Relaxed structures: amorphous SiO2/HfO2 with an oxide layer of 75% Al and 25% In

Each slab has the added oxide between SiO2 below and HfO2 above. Learned potentials melted, quenched and relaxed it. DFT then relaxed only its middle, for up to 12 steps.

A slab (Al6Hf24In2O108Si24), relaxed in r2SCAN:
164
Lattice="10.5 0 0 0 10.5 0 0 0 28" pbc="T T F"
O 4.816 9.271 5.337
O 5.303 1.534 5.463
O 7.318 10.379 5.548
O 2.946 6.941 5.56
O 1.127 8.597 5.651
O 5.71 4.229 5.764
Si 5.718 0.02 5.911
O 1.994 0.681 5.981
O 5.503 6.865 6.045
O 0.053 6.23 6.127
Si 4.252 7.87 6.053
Si 1.434 7.113 6.246
Si 5.011 2.874 6.345
O 3.381 3.003 6.311
O 7.854 5.862 6.263
O 9.991 10.393 6.254
O 0.699 2.908 6.421
O 8.59 2.023 6.538
Si 1.025 9.971 6.48
Si 8.499 0.38 6.56
Si 6.28 5.552 6.552
Si 2.096 2.129 6.737
Si 9.253 5.872 7.095
Si 9.8 2.844 7.268
O 5.594 0.103 7.534
O 3.852 8.416 7.52
O 9.397 4.352 7.634
O 5.571 2.79 7.89
O 1.685 7.072 7.866
O 1.512 9.627 8.01
O 8.112 10.235 8.004
O 6.005 5.307 8.153
O 2.183 1.842 8.341
O 9.069 6.907 8.359
Si 2.499 8.381 8.401
O 10.091 1.973 8.604
Si 6.66 10.375 8.716
Si 5.738 3.947 9.029
Si 0.994 1.989 9.462
O 6.44 8.972 9.513
O 4.402 4.224 9.848
O 6.609 1.026 9.87
O 6.963 3.692 9.984
Si 9.343 6.609 9.987
O 2.588 8.407 9.991
O 1.074 3.409 10.212
O 9.149 5.007 10.278
O 0.32 7.083 10.545
O 1.087 0.918 10.678
O 8.19 7.406 10.803
Si 8.257 3.809 10.904
Si 7.173 8.655 10.937
O 8.644 2.207 11.133
Si 7.502 1.011 11.241
Si 1.536 7.988 11.186
O 8.084 9.983 11.32
Si 4.18 4.508 11.423
O 2.629 4.961 11.532
Si 1.411 3.932 11.703
O 0.814 9.246 11.94
O 4.995 5.781 12.002
O 6.001 8.411 12.033
Si 1.063 0.329 12.189
O 4.53 3.132 12.18
O 2.603 7.451 12.269
O 7.763 4.23 12.372
O 0.116 4.548 12.414
O 6.61 1.169 12.602
O 1.939 2.824 12.755
Hf 4.489 7.433 12.848
O 2.627 0.422 12.912
Al 3.475 2.087 13.025
O 0.062 0.873 13.339
Si 7.651 4.094 13.93
Al 0.125 4.573 14.113
O 6.226 4.526 14.432
Hf 6.312 0.674 14.483
O 8.886 5.076 14.506
Al 9.607 1.633 14.648
O 4.362 1.723 14.571
O 8.928 7.944 14.626
O 8.435 0.098 14.676
O 8.023 2.644 14.662
O 4.923 6.816 14.738
O 5.348 9.516 14.71
O 1.037 5.837 14.83
O 2.838 8.328 14.791
O 0.243 3.043 14.971
In 2.35 10.457 14.963
Si 9.273 9.351 15.302
O 0.414 9.442 15.37
Al 8.745 6.494 15.533
Al 5.772 5.604 15.702
Hf 1.248 7.488 15.733
Hf 4.492 8.31 16.155
O 2.152 1.485 16.445
O 7.237 6.378 16.386
O 6.324 1.355 16.487
In 4.245 2.654 16.483
O 9.567 1.506 16.583
O 3.213 9.76 16.796
O 2.646 4.041 16.918
O 5.977 4.072 16.916
O 9.938 6.739 16.859
O 8.912 9.308 16.914
Hf 0.791 2.991 16.989
Hf 7.78 2.83 17.094
O 9.454 4.059 17.097
O 4.8 6.43 17.222
O 2.299 7.11 17.331
O 6.103 9.043 17.282
Al 7.658 8.396 17.808
O 4.302 1.615 18.267
Hf 2.755 5.471 18.319
Hf 5.942 0.321 18.418
Hf 2.575 0.355 18.378
Hf 9.636 0.367 18.4
Hf 9.453 5.575 18.431
Hf 6.17 5.573 18.481
O 7.814 1.61 18.588
O 0.736 1.76 18.576
O 0.858 4.726 18.775
O 7.812 6.929 18.761
O 0.803 9.721 18.844
O 7.772 4.331 18.854
O 4.422 4.616 19.029
O 4.288 9.734 19.042
O 7.84 9.677 19.023
O 2.583 0.39 20.572
O 6.079 0.386 20.573
O 9.584 0.385 20.578
O 2.585 5.64 20.58
O 6.081 5.636 20.583
O 9.58 5.635 20.582
O 2.578 3.113 20.774
O 6.079 3.112 20.774
O 9.584 3.109 20.773
O 2.579 8.364 20.777
O 6.082 8.359 20.772
O 9.58 8.36 20.769
Hf 0.831 4.224 21.067
Hf 4.33 4.226 21.067
Hf 7.833 4.226 21.065
Hf 0.83 9.476 21.059
Hf 4.332 9.474 21.06
Hf 7.83 9.475 21.059
Hf 2.58 1.637 22.159
Hf 6.079 1.638 22.157
Hf 9.581 1.639 22.16
Hf 2.58 6.89 22.164
Hf 6.082 6.888 22.164
Hf 9.581 6.892 22.161
O 0.838 0.344 22.532
O 4.332 0.344 22.532
O 7.824 0.347 22.529
O 0.837 5.596 22.536
O 4.331 5.593 22.542
O 7.833 5.595 22.538
O 0.829 2.784 22.592
O 4.327 2.784 22.588
O 7.832 2.786 22.585
O 0.826 8.037 22.586
O 4.332 8.033 22.585
O 7.832 8.037 22.585

A slab (Al6Hf24In2O108Si24), relaxed in r2SCAN:
164
Lattice="10.5 0 0 0 10.5 0 0 0 29" pbc="T T F"
O 3.835 1.949 5.452
O 5.42 7.312 5.45
O 4.566 9.791 5.534
O 7.179 9.641 5.612
O 4.214 4.76 5.699
O 2.009 0.063 5.885
O 0.617 8.298 5.942
O 9.753 10.49 5.944
O 2.869 7.014 5.989
Si 5.799 8.831 6.017
Si 3.579 0.453 6.095
O 0.619 5.64 6.078
Si 4.319 6.324 6.194
O 7.817 1.751 6.301
Si 3.627 3.347 6.298
Si 8.202 0.136 6.424
Si 0.658 9.84 6.44
O 2.006 3.444 6.475
Si 1.352 7.005 6.538
O 9.778 3.491 6.586
Si 0.667 4.243 6.908
Si 8.435 2.931 7.286
O 5.976 8.555 7.61
O 3.978 0.544 7.673
O 4.425 3.103 7.693
O 7.401 4.099 7.809
O 4.625 6.351 7.797
O 0.725 9.852 8.049
O 8.092 10.269 8.018
O 1.272 7.04 8.171
Si 4.677 1.736 8.532
O 0.771 4.534 8.506
Si 5.634 7.336 8.623
O 8.822 2.155 8.653
O 6.238 1.427 8.856
Si 7.788 0.97 9.067
O 6.863 6.361 9.072
Si 7.326 4.843 9.245
Si 0.637 5.997 9.305
Si 0.667 8.765 9.318
O 10.172 7.341 9.585
O 3.865 1.891 9.939
O 4.805 7.824 9.898
O 2.171 8.584 9.925
O 8.703 5.117 10.121
O 6.295 4.018 10.18
O 10.248 9.587 10.397
O 7.963 0.654 10.637
Si 3.589 8.528 10.714
O 1.256 5.748 10.773
O 4.108 10.03 10.92
Si 3.456 0.978 11.222
O 8.415 7.646 11.416
O 1.885 0.908 11.526
Si 8.477 6.024 11.513
Si 9.655 8.674 11.607
Si 5.952 4.505 11.692
O 4.505 5.195 11.809
O 7.048 5.642 12.108
O 3.437 7.79 12.14
Si 8.226 0.675 12.246
Si 0.693 6.281 12.24
O 0.417 7.887 12.267
O 9.726 5.601 12.464
O 4.248 1.464 12.562
O 9.133 9.828 12.631
O 9.203 1.819 12.822
O 6.094 3.373 12.787
O 6.787 0.509 12.966
In 0.583 0.952 13.038
Hf 3.675 6.19 13.24
O 1.73 5.847 13.362
Si 5.329 0.813 13.56
O 1.323 2.613 14.137
Al 5.41 3.613 14.339
O 4.709 10.035 14.319
O 3.69 4.207 14.37
O 5.023 6.825 14.652
O 5.458 1.906 14.808
O 0.191 0.258 15.104
Si 2.379 3.464 15.086
O 6.368 4.531 15.438
O 0.228 7.655 15.361
In 10.322 2.325 15.666
Hf 4.58 8.64 15.705
O 1.3 4.457 15.811
Al 6.438 6.289 15.763
O 8.203 6.666 15.87
O 3.075 2.325 16.041
O 9.044 3.844 16.059
Hf 10.289 5.918 16.119
Al 0.195 9.246 16.059
O 2.871 8.09 16.306
O 6.162 7.924 16.632
Hf 4.816 1.55 16.741
O 7.027 1.68 17.064
Hf 7.376 3.844 17.273
O 9.432 9.028 17.303
O 4.695 10.095 17.256
O 0.61 1.999 17.599
O 5.272 3.245 17.676
O 6.419 5.752 17.693
O 1.104 6.555 17.67
O 1.352 9.689 17.682
Hf 7.901 7.661 17.761
O 9.161 5.792 17.933
Al 2.253 7.933 17.975
Al 1.858 0.884 18.192
O 7.125 9.578 18.335
Al 7.466 0.819 18.538
O 3.466 1.469 18.566
O 8.434 3.173 18.815
O 3.866 7.834 18.827
Hf 5.318 9.417 19.158
Hf 10.191 9.483 19.238
O 9.045 0.685 19.291
Hf 10.163 2.529 19.341
Hf 5.075 6.048 19.272
Hf 10.499 6.203 19.323
O 3.56 4.732 19.354
Hf 4.477 3.041 19.489
O 9.101 7.813 19.528
O 6.072 0.906 19.702
O 6.288 7.702 19.749
O 1.196 7.962 19.723
O 1.057 0.783 19.793
O 0.636 4.298 19.763
O 6.098 4.336 19.872
O 5.058 2.597 21.433
O 10.313 2.582 21.434
O 5.061 6.087 21.433
O 10.317 6.085 21.435
O 5.06 9.585 21.426
O 10.31 9.59 21.428
O 2.337 2.591 21.632
O 7.586 2.591 21.627
O 2.34 6.088 21.628
O 7.592 6.085 21.622
O 2.337 9.59 21.621
O 7.584 9.586 21.632
Hf 1.222 0.839 21.915
Hf 6.474 0.839 21.914
Hf 1.224 4.339 21.92
Hf 6.471 4.34 21.918
Hf 1.224 7.84 21.912
Hf 6.473 7.834 21.914
Hf 3.808 2.591 23.018
Hf 9.058 2.586 23.016
Hf 3.809 6.09 23.018
Hf 9.057 6.085 23.015
Hf 3.808 9.589 23.009
Hf 9.06 9.586 23.014
O 2.661 0.838 23.44
O 5.1 0.841 23.381
O 7.911 0.84 23.442
O 10.351 0.834 23.388
O 2.66 4.343 23.449
O 5.102 4.342 23.392
O 7.91 4.339 23.444
O 10.351 4.335 23.39
O 2.661 7.843 23.439
O 5.101 7.84 23.385
O 7.911 7.832 23.442
O 10.351 7.841 23.382

A slab (Al6Hf24In2O108Si24), relaxed in r2SCAN:
164
Lattice="10.5 0 0 0 10.5 0 0 0 29" pbc="T T F"
O 3.696 0.195 5.462
O 1.957 2.213 5.5
O 0.95 10.071 5.549
O 6.264 9.827 5.662
O 7.103 7.134 5.836
O 8.821 9.131 5.845
Si 2.177 0.62 5.922
O 6.562 4.452 5.93
O 9.173 5.46 5.926
O 1.336 4.87 6.016
O 0.394 7.495 6.177
Si 5.102 0.3 6.319
O 3.919 3.954 6.275
Si 7.304 8.705 6.29
Si 10.387 9.056 6.333
O 5.554 1.892 6.439
Si 2.313 3.588 6.366
Si 7.601 5.665 6.373
Si 0.138 5.901 6.527
Si 5.445 3.518 6.733
O 2.238 0.575 7.531
O 4.855 10.169 7.803
O 2.057 3.175 7.914
O 6.982 8.707 7.904
O 10.259 9.547 7.876
O 7.612 5.646 7.995
O 0.058 5.784 8.141
O 5.776 3.847 8.323
Si 1.889 1.726 8.598
O 4.657 7.613 8.708
Si 5.565 8.991 8.669
O 0.335 1.472 8.995
Si 6.919 4.729 9.127
Si 10.296 10.442 9.204
O 8.652 0.199 9.364
O 2 7.156 9.395
Si 0.806 6.012 9.56
O 2.822 1.33 9.84
O 7.916 3.675 9.833
Si 3.571 7.142 9.857
O 6.177 9.607 10.064
O 1.48 4.663 10.182
O 6.419 5.802 10.22
O 3.843 5.636 10.319
Si 7.5 10.498 10.466
O 10.178 6.477 10.634
O 0.212 9.757 10.625
O 6.966 1.46 10.942
O 3.735 3.296 11.116
Si 2.849 4.626 11.101
Si 7.567 2.922 11.236
O 3.856 8.017 11.216
Si 3.322 1.748 11.324
O 8.261 9.808 11.742
Si 6.593 5.557 11.806
O 4.531 0.858 11.853
O 6.537 3.948 12.019
Si 9.864 9.646 12.049
Si 9.6 6.626 12.133
O 8.85 2.866 12.17
O 8.023 6.241 12.188
O 2.144 1.716 12.388
O 2.442 5.046 12.596
O 5.408 6.264 12.638
Si 4.585 7.648 12.617
O 9.954 8.117 12.64
O 5.681 8.817 12.995
O 10.368 0.204 13.138
Al 5.17 0.029 13.17
O 10.207 5.498 13.181
Al 0.894 1.555 13.489
Al 9.213 3.921 13.473
O 0.283 3.197 13.825
Al 1.264 4.717 13.793
O 3.506 7.706 13.831
O 6.512 0.423 14.22
O 3.802 10.307 14.356
O 7.928 4.323 14.566
In 6.928 8.716 14.87
Si 3.55 8.79 15.042
O 1.493 1.465 15.211
O 7.753 6.919 15.152
O 1.765 4.757 15.444
Si 7.989 5.461 15.718
In 3.531 1.31 15.813
Hf 7.115 1.268 15.9
O 5.317 2.432 15.935
O 4.981 8.61 15.881
O 2.181 8.82 15.856
O 8.95 2.084 15.994
O 8.245 9.841 16.048
Al 0.085 1.54 16.255
O 9.417 5.163 16.507
O 6.963 5.036 17.017
Hf 1.917 4.158 17.237
O 0.361 0.243 17.377
O 6.27 0.242 17.398
O 3.269 2.599 17.543
O 3.714 5.094 17.499
O 3.486 10.462 17.507
O 0.242 2.825 17.589
Hf 5.245 3.725 17.726
O 10.248 8.178 17.746
Al 8.642 9.112 17.66
O 7.099 2.599 17.778
Hf 8.8 3.716 17.797
O 7.064 8.108 17.814
Hf 1.671 9.1 17.809
O 3.439 7.9 17.927
Hf 5.154 9.073 17.998
O 1.445 5.427 18.685
O 8.629 10.484 18.855
O 8.774 5.271 19.104
Hf 3.537 6.37 19.125
Hf 7.038 6.504 19.13
Hf 6.927 1.072 19.187
Hf 3.409 1.189 19.203
Hf 0.116 1.252 19.199
O 5.44 5.222 19.21
Hf 10.377 6.699 19.18
O 1.748 10.433 19.428
O 5.138 2.528 19.459
O 8.879 2.485 19.592
O 5.25 7.689 19.62
O 1.635 7.754 19.622
O 5.167 10.436 19.565
O 1.738 2.467 19.688
O 8.68 7.743 19.726
O 3.467 1.334 21.286
O 6.972 1.335 21.286
O 10.47 1.334 21.287
O 3.475 6.585 21.286
O 6.976 6.584 21.282
O 10.472 6.583 21.285
O 3.476 3.862 21.486
O 6.978 3.863 21.483
O 10.475 3.862 21.484
O 3.475 9.113 21.48
O 6.973 9.112 21.477
O 10.475 9.112 21.48
Hf 8.725 2.75 21.772
Hf 1.724 2.75 21.772
Hf 5.227 2.752 21.77
Hf 1.725 8.001 21.767
Hf 5.224 8.001 21.766
Hf 8.724 8 21.765
Hf 3.473 0.088 22.87
Hf 6.973 0.085 22.869
Hf 10.473 0.087 22.87
Hf 3.476 5.336 22.872
Hf 6.978 5.339 22.87
Hf 10.475 5.336 22.872
O 1.722 1.382 23.244
O 5.221 1.383 23.242
O 8.723 1.383 23.247
O 1.726 6.631 23.241
O 5.227 6.633 23.239
O 8.724 6.635 23.243
O 1.724 4.19 23.3
O 5.228 4.192 23.297
O 8.726 4.193 23.297
O 1.724 9.441 23.293
O 5.224 9.441 23.293
O 8.722 9.442 23.29

A slab (Al6Hf24In2O108Si24), relaxed in r2SCAN:
164
Lattice="10.5 0 0 0 10.5 0 0 0 29" pbc="T T F"
O 8.274 3.358 5.396
O 6.327 1.685 5.477
O 5.627 4.313 5.711
O 10.084 5.055 5.805
O 4.597 10.316 5.837
O 1.891 0.118 5.936
Si 6.782 3.162 5.967
O 0.167 2.249 6.11
O 9.786 10.264 6.237
Si 9.652 3.538 6.251
O 1.067 7.062 6.258
O 9.02 7.674 6.277
O 7.184 9.766 6.339
Si 5.993 0.391 6.405
O 3.271 8.268 6.477
Si 0.534 0.724 6.639
O 3.303 5.57 6.552
Si 10.114 6.482 6.615
Si 3.222 9.884 6.557
Si 8.67 9.215 6.767
Si 4.653 4.762 6.976
Si 2.508 6.942 6.969
O 6.888 3.154 7.596
O 4.352 3.371 7.813
O 9.363 3.619 7.835
O 5.704 0.952 7.928
O 5.41 5.811 7.942
O 3.261 10.345 8.109
O 9.987 6.098 8.207
O 0.81 0.624 8.269
Si 5.638 2.513 8.402
O 8.748 9.251 8.389
O 2.224 7.022 8.562
Si 9.175 4.836 8.873
O 6.569 7.898 8.887
O 7.698 5.417 9.137
Si 6.348 6.304 9.142
Si 2.168 0.381 9.159
Si 7.799 8.893 9.603
O 2.816 1.516 10.045
O 5.7 2.679 9.999
Si 1.998 6.662 10.119
O 1.361 9.762 10.131
O 9.752 4.375 10.312
O 6.969 10.098 10.264
O 1.756 5.095 10.449
O 5.664 6.292 10.605
O 0.664 7.335 10.682
O 9.056 8.642 10.664
Si 0.193 8.857 10.894
O 3.23 7.124 11.02
Si 0.563 4.35 11.249
O 4.95 8.936 11.402
O 1.152 2.886 11.514
Si 4.734 7.333 11.503
Si 2.49 2.001 11.566
Si 5.398 2.558 11.606
Si 6.179 9.99 11.684
O 5.734 1.015 12.045
O 3.819 2.811 11.971
O 6.158 3.737 12.392
O 0.356 9.288 12.446
O 2.204 0.759 12.546
O 0.13 4.91 12.746
O 7.094 9.267 12.768
O 5.092 6.733 12.959
O 10.178 1.219 13.124
Si 0.849 0.127 13.217
Al 6.029 5.269 13.186
O 7.642 5.824 13.78
In 7.533 7.86 14.062
Si 10.238 4.386 14.213
Al 9.105 1.653 14.348
O 8.878 3.413 14.287
O 7.829 0.509 14.604
O 0.949 3.435 14.791
O 1.163 10.276 14.751
O 5.646 5.023 14.931
O 9.771 5.412 15.376
O 9.123 8.513 15.367
Hf 7.573 4.545 15.575
O 3.912 10.258 15.634
O 6.347 8.15 15.823
Al 4.28 5.544 15.858
O 3.345 7.009 15.937
Al 2.289 0.036 15.986
O 3.156 4.26 15.991
O 9.735 1.392 16.066
O 6.65 2.869 16.056
Si 1.881 3.377 16.094
Al 5.282 9.499 16.186
Hf 8.382 10.235 16.221
O 2.291 1.847 16.624
In 9.713 7.059 16.735
O 6.423 0.163 16.939
O 7.862 5.958 17.143
O 1.795 9.388 17.369
O 0.974 3.819 17.456
O 5.066 5.729 17.47
O 8.317 3.506 17.719
O 0.976 6.66 17.708
Hf 2.796 7.511 17.688
O 8.194 8.538 17.822
O 4.751 8.612 17.765
Hf 6.525 2.129 17.859
Hf 9.988 2.318 17.885
Hf 6.458 7.286 17.906
O 4.591 2.833 18.083
O 8.597 0.852 18.216
Al 2.876 2.154 18.433
O 0.977 1.344 18.803
O 3.294 0.617 19.112
O 2.979 5.912 19.084
Hf 4.697 4.617 19.183
Hf 1.071 5.054 19.213
Hf 8.189 4.824 19.297
Hf 1.363 9.975 19.287
O 9.79 5.967 19.406
Hf 8.087 9.817 19.365
Hf 4.801 9.903 19.378
O 6.344 0.63 19.473
O 6.473 5.941 19.467
O 2.784 3.448 19.689
O 6.514 3.404 19.674
O 9.968 3.426 19.719
O 6.452 8.543 19.741
O 2.932 8.645 19.745
O 10.027 9.169 19.715
O 1.205 4.591 21.404
O 4.706 4.595 21.405
O 8.197 4.596 21.406
O 1.205 9.84 21.399
O 4.706 9.844 21.401
O 8.196 9.844 21.401
O 1.208 2.065 21.595
O 4.71 2.067 21.601
O 8.207 2.068 21.599
O 1.207 7.314 21.597
O 4.707 7.316 21.601
O 8.206 7.317 21.599
Hf 2.958 3.18 21.886
Hf 6.457 3.185 21.89
Hf 9.958 3.18 21.887
Hf 2.959 8.429 21.884
Hf 6.457 8.434 21.887
Hf 9.958 8.428 21.883
Hf 1.208 0.593 22.982
Hf 4.708 0.594 22.986
Hf 8.207 0.595 22.985
Hf 1.208 5.843 22.987
Hf 4.708 5.845 22.991
Hf 8.206 5.846 22.99
O 2.957 1.74 23.412
O 6.459 1.742 23.413
O 9.959 1.74 23.412
O 2.958 4.549 23.36
O 9.956 4.55 23.358
O 6.455 4.551 23.368
O 2.957 6.992 23.414
O 6.459 6.993 23.415
O 9.958 6.992 23.412
O 2.957 9.799 23.355
O 6.456 9.8 23.362
O 9.955 9.799 23.352

A slab (Al6Hf24In2O108Si24), relaxed in r2SCAN:
164
Lattice="10.5 0 0 0 10.5 0 0 0 29" pbc="T T F"
O 10.432 10.447 5.229
O 2.629 0.649 5.33
O 0.204 5.222 5.327
O 2.8 4.302 5.447
O 7.85 9.579 5.353
O 0.784 2.546 5.508
O 8.093 5.905 5.518
O 5.471 4.987 5.559
O 6.049 7.687 5.712
O 9.876 7.841 5.681
O 5.212 10.276 5.726
Si 1.084 0.961 5.811
Si 1.238 4.073 5.908
Si 9.383 9.387 5.922
O 4.524 2.376 6.043
Si 6.55 6.152 6.025
Si 9.622 6.257 6.028
Si 4.257 4.004 6.142
Si 6.425 9.243 6.11
Si 4.026 0.804 6.199
O 1.032 0.646 7.399
O 1.184 4.244 7.52
O 9.28 9.691 7.528
O 6.723 6.075 7.62
O 9.85 6.064 7.646
O 3.598 0.367 7.732
O 4.113 4.438 7.7
O 6.734 9.429 7.712
Si 2.177 0.593 8.521
Si 0.467 5.274 8.54
Si 8.024 10.09 8.476
O 7.815 1.216 8.566
O 5.628 2.714 8.846
Si 5.754 6.483 8.945
O 4.205 7.088 9.001
Si 4.614 3.924 9.132
O 1.596 6.371 9.092
O 1.803 1.843 9.43
O 1.796 9.793 9.356
Si 6.797 1.928 9.644
O 5.598 5.063 9.685
O 0.545 4.211 9.877
O 8.409 9.445 9.87
O 3.322 3.649 10.02
Si 2.89 6.811 10.037
O 6.681 7.35 9.954
Si 1.788 3.189 10.297
O 6.162 0.741 10.544
O 7.493 2.914 10.74
Si 1.626 9.441 10.906
O 2.41 8.058 10.971
O 3.353 5.844 11.23
O 7.874 5.381 11.287
Si 7.248 6.859 11.383
O 0.071 9.323 11.395
Si 8.958 9.31 11.37
O 2.393 0.067 11.796
Si 7.08 4.069 11.814
O 1.755 2.693 11.865
O 8.376 7.883 11.924
Si 6.591 0.269 12.044
O 5.42 4.171 11.954
O 8.219 0.016 12.177
O 5.885 9.329 12.241
O 6.012 6.657 12.483
Al 4.345 5.727 12.635
Si 1.922 1.312 12.739
O 6.038 1.203 13.201
O 0.572 0.87 13.429
In 4.879 2.844 13.428
O 7.432 3.82 13.364
O 3.873 7.286 13.668
Hf 5.655 8.237 13.779
O 3.131 1.533 13.885
O 3.914 4.624 14.055
Al 0.148 0.016 14.845
Al 7.786 4.384 14.949
O 9.531 9.181 14.856
O 7.162 7.764 15.039
O 9.325 5.129 15.082
O 4.539 9.416 15.058
Hf 2.912 7.966 15.402
O 5.146 2.4 15.46
O 1.296 6.916 15.513
Hf 4.11 0.751 15.623
O 1.691 9.819 15.611
Al 3.55 4.802 15.781
Si 8.405 8.538 15.8
O 10.219 1.398 15.866
O 7.885 2.839 15.859
O 6.513 5.017 16.04
O 4.15 6.454 16.124
O 1.845 4.361 16.235
Hf 0.122 5.614 16.355
Si 9.146 2.249 16.679
O 7.806 9.667 16.748
O 9.096 7.381 16.839
Al 5.807 6.434 16.851
Hf 6.153 2.986 17.215
O 4.25 3.999 17.234
O 2.988 1.054 17.299
O 5.532 0.722 17.369
O 10.004 3.521 17.419
O 3.051 8.459 17.427
In 1.586 2.757 17.513
O 5.861 8.096 17.572
Hf 1.58 9.9 17.734
O 8.363 1.476 17.867
Al 6.542 9.735 17.955
O 0.59 1.119 18.305
O 7.454 3.998 18.387
O 10.404 5.877 18.449
O 5.325 6.005 18.545
O 10.412 9.234 18.648
Hf 9.393 7.52 18.831
Hf 4.308 7.778 18.994
Hf 4.216 0.95 19.143
O 5.234 2.661 19.081
Hf 9.43 0.663 19.321
Hf 9.069 4.263 19.339
Hf 4.175 4.532 19.266
O 5.2 9.733 19.348
O 2.618 2.823 19.352
O 2.93 6.194 19.376
O 7.803 9.754 19.43
O 2.543 9.895 19.464
O 8.216 6.225 19.797
O 9.315 2.436 20.191
O 5.579 7.771 20.812
O 0.406 4.553 20.941
O 5.513 4.737 20.921
O 0.337 7.804 20.949
O 0.4 0.668 21.032
O 5.716 1.013 21.132
O 2.982 4.517 21.134
O 2.905 7.979 21.075
O 2.922 0.861 21.22
Hf 2.082 2.724 21.362
O 8.177 4.217 21.424
Hf 1.875 6.179 21.381
Hf 1.793 9.675 21.445
Hf 6.908 9.674 21.368
Hf 7.118 6.044 21.551
O 8.153 8.069 21.595
O 8.227 0.585 22.02
Hf 7.029 2.522 22.51
Hf 4.392 7.952 22.489
Hf 9.756 4.403 22.608
Hf 4.511 4.653 22.643
Hf 9.814 7.744 22.646
Hf 4.444 0.765 22.742
Hf 9.989 1.065 22.741
O 3.668 2.729 22.812
O 0.752 2.728 22.887
O 0.562 6.155 22.95
O 5.74 6.481 22.925
O 5.687 9.489 22.938
O 3.248 6.27 22.979
O 8.622 6.095 23.069
O 0.16 9.64 23.094
O 3.137 9.612 23.051
O 8.839 2.675 23.45
O 6.2 4.008 23.429
O 5.969 1.456 23.75

A slab (Al6Hf24In2O108Si24), relaxed in r2SCAN:
164
Lattice="10.5 0 0 0 10.5 0 0 0 29" pbc="T T F"
O 8.019 7.15 5.355
O 6.321 9.27 5.461
O 5.318 6.712 5.607
O 4.869 4.063 5.748
O 8.17 0.663 5.811
Si 6.573 7.713 5.933
O 5.598 1.404 5.982
O 0.346 6.641 6.003
Si 6.651 0.181 6.247
O 3.066 2.214 6.16
Si 4.449 5.534 6.348
O 2.818 5.676 6.254
O 0.367 1.914 6.399
Si 9.285 6.987 6.394
Si 4.62 2.615 6.48
O 8.524 3.012 6.58
Si 9.27 1.555 6.676
O 1.88 10.378 6.726
Si 1.857 1.486 6.958
Si 1.638 6.504 7.004
O 9.398 8.479 7.046
O 8.886 5.684 7.276
O 2.342 7.92 7.324
O 6.735 7.722 7.553
Si 8.494 4.187 7.692
O 6.513 10.289 7.845
O 4.791 5.529 7.943
O 9.37 0.597 7.999
Si 1.972 9.331 7.959
O 4.869 2.918 8.082
Si 9.541 9.507 8.302
O 7.057 4.287 8.393
O 2.27 1.735 8.546
O 1.124 5.967 8.471
O 9.59 3.572 8.72
Si 5.484 4.293 8.737
Si 6.81 8.898 8.663
O 0.569 9.319 8.795
O 3.149 9.835 8.951
O 8.311 9.031 9.315
O 5.557 8.658 9.667
O 3.198 7.304 9.81
Si 1.809 6.485 9.912
Si 3.961 8.809 9.927
Si 9.86 3.002 10.178
O 5.126 4.516 10.291
O 0.957 3.292 10.355
O 9.512 1.481 10.494
O 0.762 7.19 10.888
O 2.58 5.144 11.045
O 9.147 3.926 11.365
Si 4.275 5.248 11.413
O 3.854 9.273 11.462
Si 1.785 3.635 11.636
O 0.347 9.809 11.819
Al 9.632 0.553 11.929
O 3.009 2.624 11.949
O 4.748 6.66 11.933
Si 0.592 8.257 12.181
O 5.749 1.97 12.343
O 8.237 10.172 12.615
O 6.98 7.613 12.652
Si 4.427 2.757 12.766
O 4.522 4.392 12.77
Si 9.598 3.597 12.896
O 0.767 3.862 12.894
O 9.845 7.733 13.04
O 2.023 8.101 12.983
Si 3.359 9.025 12.97
O 9.315 1.981 13.132
Si 5.614 7.129 13.245
Al 8.314 8.502 13.23
In 7.125 1.106 13.603
O 3.08 10.464 13.604
O 4.549 8.222 13.864
O 8.789 4.461 13.998
O 4.25 2.572 14.371
O 6.026 5.942 14.409
Al 3.81 0.919 14.816
O 7.936 8.738 14.948
O 5.571 0.417 14.993
Al 7.594 5.08 15.074
O 8.088 1.085 15.534
In 4.75 4.559 15.462
O 2.191 1.691 15.618
O 0.345 9.871 15.571
O 6.657 3.647 15.775
O 2.768 4.431 15.754
Hf 9.005 9.813 16.08
Al 1.786 0.028 16.228
O 3.48 10.123 16.214
Al 5.2 9.995 16.413
Si 2.554 3.027 16.505
O 7.94 5.975 16.552
Hf 7.222 2.13 17.018
O 4.015 2.713 17.234
O 4.984 6.032 17.346
O 5.566 8.607 17.392
O 1.374 3.16 17.642
O 8.898 8.33 17.646
O 5.709 0.674 17.741
O 8.864 3.117 17.657
O 1.601 5.847 17.829
Hf 6.804 6.926 17.824
O 1.696 8.311 17.792
O 1.386 0.47 17.895
O 8.775 0.504 17.874
Hf 3.324 6.934 18.166
Hf 0.043 7.175 18.239
Hf 10.396 1.865 18.346
O 6.631 3.074 18.915
Hf 4.663 2.348 19.105
Hf 5.425 9.686 19.339
Hf 8.387 4.16 19.424
Hf 1.6 4.469 19.382
O 7.006 8.412 19.441
O 3.627 8.593 19.356
Hf 8.66 9.648 19.436
Hf 1.8 9.673 19.366
O 7.282 5.799 19.451
O 3.183 3.33 19.722
O 10.353 3.265 19.739
O 10.29 5.814 19.711
O 0.021 8.556 19.664
O 3.7 0.62 19.754
O 3.157 5.954 19.819
O 6.977 0.433 19.933
O 10.394 0.549 19.896
O 1.671 4.609 21.491
O 5.166 4.611 21.494
O 8.675 4.613 21.493
O 1.666 9.861 21.486
O 5.176 9.862 21.487
O 8.67 9.863 21.486
O 1.674 1.889 21.674
O 5.169 1.89 21.679
O 8.672 1.889 21.68
O 1.671 7.135 21.684
O 5.171 7.137 21.681
O 8.669 7.138 21.682
Hf 3.421 0.771 21.965
Hf 6.92 0.772 21.968
Hf 10.422 0.77 21.966
Hf 3.42 6.018 21.976
Hf 6.919 6.021 21.973
Hf 10.42 6.019 21.976
Hf 1.673 3.353 23.072
Hf 5.17 3.354 23.075
Hf 8.674 3.354 23.073
Hf 1.671 8.605 23.071
Hf 5.171 8.606 23.07
Hf 8.67 8.609 23.071
O 3.416 4.645 23.45
O 6.921 4.648 23.444
O 3.418 9.895 23.433
O 6.922 9.901 23.442
O 10.42 9.899 23.441
O 3.42 2.201 23.5
O 6.92 2.207 23.495
O 10.424 2.204 23.493
O 10.425 4.647 23.451
O 3.423 7.455 23.502
O 6.919 7.458 23.5
O 10.419 7.457 23.499
